Relaxed structures: Amm2 BaTiO3(100) on I-4 ZnAl2Se4(100)

4 cells of BaTiO3(100) on 1 of ZnAl2Se4(100), with [001] along [010]; the film is strained by −2.5% and −4.3% in the plane and +2.7% along its normal. The learned potential PET-MAD placed the film on the substrate, for up to three pairs of terminations. DFT then relaxed up to 6 Å on each side of the interface, with the rest of the substrate held and the rest of the film rigid, and the same atoms of each slab alone.

The strained slab of Amm2 BaTiO3(100) alone (20 Ba, 60 O and 20 Ti atoms), relaxed in r2SCAN+rVV10:
100
Lattice="5.5429 0 0 0 10.8518 0 0 0 32" pbc="T T F"
Ba 2.576 0.165 6.786
O 5.347 0.165 6.811
O 2.576 2.878 6.811
Ba 5.348 2.877 6.786
Ba 2.576 5.59 6.786
O 5.347 5.591 6.811
O 2.576 8.304 6.811
Ba 5.348 8.303 6.786
Ti 5.347 0.164 8.696
Ti 2.575 2.877 8.696
Ti 5.347 5.589 8.696
Ti 2.575 8.302 8.696
O 1.19 1.521 8.771
O 3.961 1.521 8.771
O 1.189 4.234 8.771
O 3.961 4.234 8.771
O 1.19 6.947 8.771
O 3.961 6.947 8.771
O 1.189 9.659 8.771
O 3.961 9.66 8.771
Ba 2.576 0.159 10.838
Ba 5.347 2.871 10.838
Ba 2.576 5.584 10.838
Ba 5.347 8.297 10.838
O 5.348 0.17 10.889
O 2.576 2.883 10.889
O 5.348 5.596 10.889
O 2.576 8.309 10.889
Ti 5.349 0.127 12.795
Ti 2.578 2.84 12.795
Ti 5.349 5.553 12.795
Ti 2.578 8.266 12.795
O 3.95 1.548 12.939
O 1.182 1.564 12.937
O 1.179 4.261 12.939
O 3.954 4.277 12.937
O 1.182 6.99 12.937
O 3.95 6.974 12.939
O 1.179 9.687 12.939
O 3.954 9.703 12.937
Ba 2.577 0.16 14.905
Ba 5.348 2.873 14.905
Ba 2.577 5.586 14.905
Ba 5.348 8.299 14.905
O 5.349 0.183 15.02
O 2.578 2.896 15.02
O 5.349 5.609 15.02
O 2.578 8.322 15.02
Ti 5.349 0.127 16.873
Ti 2.578 2.84 16.873
Ti 5.349 5.553 16.873
Ti 2.578 8.266 16.873
O 3.95 1.548 17.017
O 1.182 1.564 17.015
O 1.179 4.261 17.017
O 3.954 4.277 17.015
O 1.182 6.99 17.015
O 3.95 6.974 17.017
O 1.179 9.687 17.017
O 3.954 9.703 17.015
Ba 2.577 0.16 18.983
Ba 5.348 2.873 18.983
Ba 2.577 5.586 18.983
Ba 5.348 8.299 18.983
O 5.349 0.183 19.098
O 2.578 2.896 19.098
O 5.349 5.609 19.098
O 2.578 8.322 19.098
Ti 5.34 0.152 21.006
Ti 2.568 2.865 21.006
Ti 5.34 5.578 21.006
Ti 2.568 8.29 21.006
O 1.198 1.548 21.086
O 3.97 1.549 21.087
O 1.198 4.262 21.087
O 3.969 4.261 21.086
O 1.198 6.974 21.086
O 3.97 6.975 21.087
O 1.198 9.688 21.087
O 3.969 9.687 21.086
O 5.352 0.185 23.147
O 2.581 2.898 23.147
O 5.352 5.61 23.147
O 2.581 8.323 23.147
Ba 2.579 0.168 23.173
Ba 5.35 2.881 23.173
Ba 2.579 5.594 23.173
Ba 5.35 8.307 23.173
Ti 5.347 0.134 25.026
Ti 2.576 2.847 25.026
Ti 5.347 5.56 25.026
Ti 2.576 8.273 25.026
O 1.207 1.594 25.18
O 3.97 1.591 25.181
O 1.198 4.304 25.181
O 3.978 4.306 25.18
O 1.207 7.019 25.18
O 3.97 7.017 25.181
O 1.198 9.73 25.181
O 3.978 9.732 25.18

The interface (14 Al, 20 Ba, 60 O, 28 Se, 20 Ti and 7 Zn atoms), relaxed in r2SCAN+rVV10:
149
Lattice="5.5429 0 0 0 10.8518 0 0 0 53.76" pbc="T T F"
Se 1.463 1.282 6.532
Se 4.113 4.137 6.643
Al 2.74 2.65 7.875
Zn 0.349 0.457 8.364
Al 5.171 4.981 8.465
Se 4.135 6.881 9.42
Se 1.417 3.954 9.538
Se 1.454 9.416 9.474
Se 4.095 1.47 9.571
Zn 2.758 5.45 10.921
Al 0.011 8.152 10.903
Al 2.786 10.835 10.889
Se 1.373 1.414 12.219
Se 4.231 3.991 12.271
Se 4.083 9.417 12.306
Se 1.403 6.86 12.363
Zn 0 0 13.674
Al 2.771 2.713 13.674
Al 0 5.426 13.674
Se 4.14 6.86 14.986
Se 1.46 9.417 15.042
Se 4.175 1.435 15.134
Se 1.312 3.991 15.078
Al 2.771 0 16.446
Zn 2.771 5.426 16.446
Al 0 8.139 16.446
Se 1.368 1.435 17.758
Se 4.231 3.991 17.814
Se 4.083 9.417 17.849
Se 1.403 6.86 17.905
Zn 0 0 19.217
Al 2.771 2.713 19.217
Al 0 5.426 19.217
Se 4.149 6.874 20.528
Se 1.311 4.011 20.627
Se 1.457 9.396 20.561
Se 4.174 1.414 20.673
Zn 2.75 5.491 21.974
Al 5.539 8.159 21.993
Al 2.762 10.813 21.978
Se 1.455 1.497 23.255
Se 4.097 3.981 23.345
Se 4.095 9.417 23.417
Se 1.42 6.93 23.508
Al 0.38 4.992 24.363
Zn 5.283 0.444 24.494
Al 2.792 2.663 24.968
Se 3.892 1.066 26.242
Se 1.243 3.942 26.192
O 0.115 0.225 28.929
Ti 4.424 1.591 28.942
O 2.872 2.953 28.921
O 0.104 5.664 28.916
O 2.889 5.665 28.928
O 0.107 8.371 28.905
O 2.882 8.363 28.917
O 2.865 0.211 29.001
O 0.097 2.927 28.966
Ti 1.651 4.329 28.991
Ti 4.406 7.031 29.06
Ti 1.633 9.72 29.068
Ba 1.569 1.598 30.878
Ba 4.344 4.295 30.879
Ba 1.571 7.009 30.904
Ba 4.339 9.739 30.899
O 4.323 1.588 30.987
O 1.555 4.312 30.967
O 4.334 7.023 30.963
O 1.543 9.708 30.976
Ti 4.335 1.59 32.925
O 0.174 0.23 33.002
O 2.941 0.23 33.004
O 2.942 2.95 32.999
O 0.176 2.952 33
Ti 1.565 4.294 32.953
O 0.172 5.663 33.003
O 2.948 5.665 33.002
Ti 4.337 7.01 32.995
O 0.173 8.371 33.014
O 2.944 8.371 33.006
Ti 1.564 9.73 32.991
Ba 1.561 1.58 34.995
Ba 4.333 4.293 34.995
Ba 1.561 7.006 34.995
Ba 4.333 9.719 34.995
O 4.334 1.602 35.109
O 1.562 4.315 35.109
O 4.334 7.028 35.109
O 1.562 9.741 35.109
Ti 4.334 1.547 36.962
Ti 1.562 4.26 36.962
Ti 4.334 6.973 36.962
Ti 1.562 9.686 36.962
O 0.164 0.254 37.106
O 2.938 0.27 37.104
O 0.167 2.983 37.104
O 2.935 2.967 37.106
O 0.164 5.68 37.106
O 2.938 5.696 37.104
O 0.167 8.409 37.104
O 2.935 8.393 37.106
Ba 1.561 1.58 39.073
Ba 4.333 4.293 39.073
Ba 1.561 7.006 39.073
Ba 4.333 9.719 39.073
O 4.334 1.602 39.187
O 1.562 4.315 39.187
O 4.334 7.028 39.187
O 1.562 9.741 39.187
Ti 4.334 1.547 41.04
Ti 1.562 4.26 41.04
Ti 4.334 6.973 41.04
Ti 1.562 9.686 41.04
O 0.164 0.254 41.184
O 2.938 0.27 41.182
O 0.167 2.983 41.182
O 2.935 2.967 41.184
O 0.164 5.68 41.184
O 2.938 5.696 41.182
O 0.167 8.409 41.182
O 2.935 8.393 41.184
Ba 1.559 1.59 43.172
O 4.331 1.6 43.22
O 1.56 4.312 43.22
Ba 4.331 4.303 43.172
Ba 1.559 7.016 43.172
O 4.331 7.025 43.22
O 1.56 9.738 43.22
Ba 4.331 9.729 43.172
Ti 4.328 1.593 45.232
Ti 1.557 4.306 45.232
Ti 4.328 7.019 45.232
Ti 1.557 9.732 45.232
O 0.174 0.243 45.259
O 2.945 0.243 45.258
O 0.173 2.955 45.258
O 2.946 2.956 45.259
O 0.174 5.669 45.259
O 2.945 5.668 45.258
O 0.173 8.381 45.258
O 2.946 8.382 45.259
Ba 1.561 1.592 47.194
O 4.333 1.599 47.219
O 1.561 4.311 47.219
Ba 4.333 4.305 47.194
Ba 1.561 7.018 47.194
O 4.333 7.024 47.219
O 1.561 9.737 47.219
Ba 4.333 9.731 47.194

The strained slab of Amm2 BaTiO3(100) alone (20 Ba, 60 O and 20 Ti atoms), relaxed in r2SCAN+rVV10:
100
Lattice="5.5429 0 0 0 10.8518 0 0 0 32" pbc="T T F"
O 0.103 0.234 6.855
O 2.874 0.231 6.855
O 0.103 2.944 6.855
O 2.874 2.947 6.855
O 0.103 5.66 6.855
O 2.874 5.657 6.855
O 0.103 8.369 6.855
O 2.874 8.373 6.855
Ti 4.393 1.589 6.974
Ti 1.621 4.302 6.974
Ti 4.393 7.015 6.974
Ti 1.622 9.728 6.974
Ba 1.562 1.588 8.817
Ba 4.334 4.301 8.817
Ba 1.562 7.014 8.817
Ba 4.334 9.727 8.817
O 4.32 1.589 8.89
O 1.549 4.302 8.89
O 4.32 7.015 8.89
O 1.549 9.728 8.89
O 0.167 0.233 10.932
O 2.941 0.235 10.932
Ti 4.33 1.585 10.911
O 0.169 2.948 10.932
O 2.939 2.946 10.932
Ti 1.559 4.298 10.91
O 0.167 5.659 10.932
O 2.94 5.661 10.932
Ti 4.33 7.011 10.91
O 0.169 8.373 10.932
O 2.939 8.372 10.932
Ti 1.559 9.724 10.911
Ba 1.557 1.579 12.923
Ba 4.328 4.292 12.923
Ba 1.557 7.005 12.923
Ba 4.328 9.718 12.923
O 4.33 1.601 13.038
O 1.558 4.314 13.038
O 4.33 7.027 13.038
O 1.558 9.74 13.038
Ti 4.329 1.546 14.891
Ti 1.558 4.259 14.891
Ti 4.329 6.972 14.891
Ti 1.558 9.685 14.891
O 0.159 0.253 15.035
O 2.934 0.269 15.032
O 0.162 2.982 15.032
O 2.93 2.966 15.035
O 0.159 5.679 15.035
O 2.934 5.695 15.032
O 0.162 8.408 15.032
O 2.93 8.392 15.035
Ba 1.557 1.579 17.001
Ba 4.328 4.292 17.001
Ba 1.557 7.005 17.001
Ba 4.328 9.718 17.001
O 4.33 1.601 17.116
O 1.558 4.314 17.116
O 4.33 7.027 17.116
O 1.558 9.74 17.116
Ti 4.329 1.546 18.969
Ti 1.558 4.259 18.969
Ti 4.329 6.972 18.969
Ti 1.558 9.685 18.969
O 0.159 0.253 19.113
O 2.934 0.269 19.11
O 0.162 2.982 19.11
O 2.93 2.966 19.113
O 0.159 5.679 19.113
O 2.934 5.695 19.11
O 0.162 8.408 19.11
O 2.93 8.392 19.113
Ba 1.555 1.589 21.101
O 4.327 1.599 21.148
O 1.555 4.311 21.148
Ba 4.326 4.302 21.101
Ba 1.555 7.015 21.101
O 4.327 7.024 21.148
O 1.555 9.737 21.148
Ba 4.326 9.728 21.101
O 0.17 0.242 23.187
O 2.94 0.242 23.187
Ti 4.324 1.592 23.16
O 0.169 2.955 23.187
O 2.941 2.955 23.187
Ti 1.552 4.305 23.16
O 0.17 5.668 23.187
O 2.94 5.668 23.187
Ti 4.324 7.018 23.16
O 0.169 8.38 23.187
O 2.941 8.381 23.187
Ti 1.552 9.731 23.16
Ba 1.557 1.591 25.123
O 4.328 1.598 25.148
O 1.557 4.311 25.148
Ba 4.328 4.304 25.123
Ba 1.557 7.017 25.123
O 4.328 7.024 25.148
O 1.557 9.736 25.148
Ba 4.328 9.73 25.123
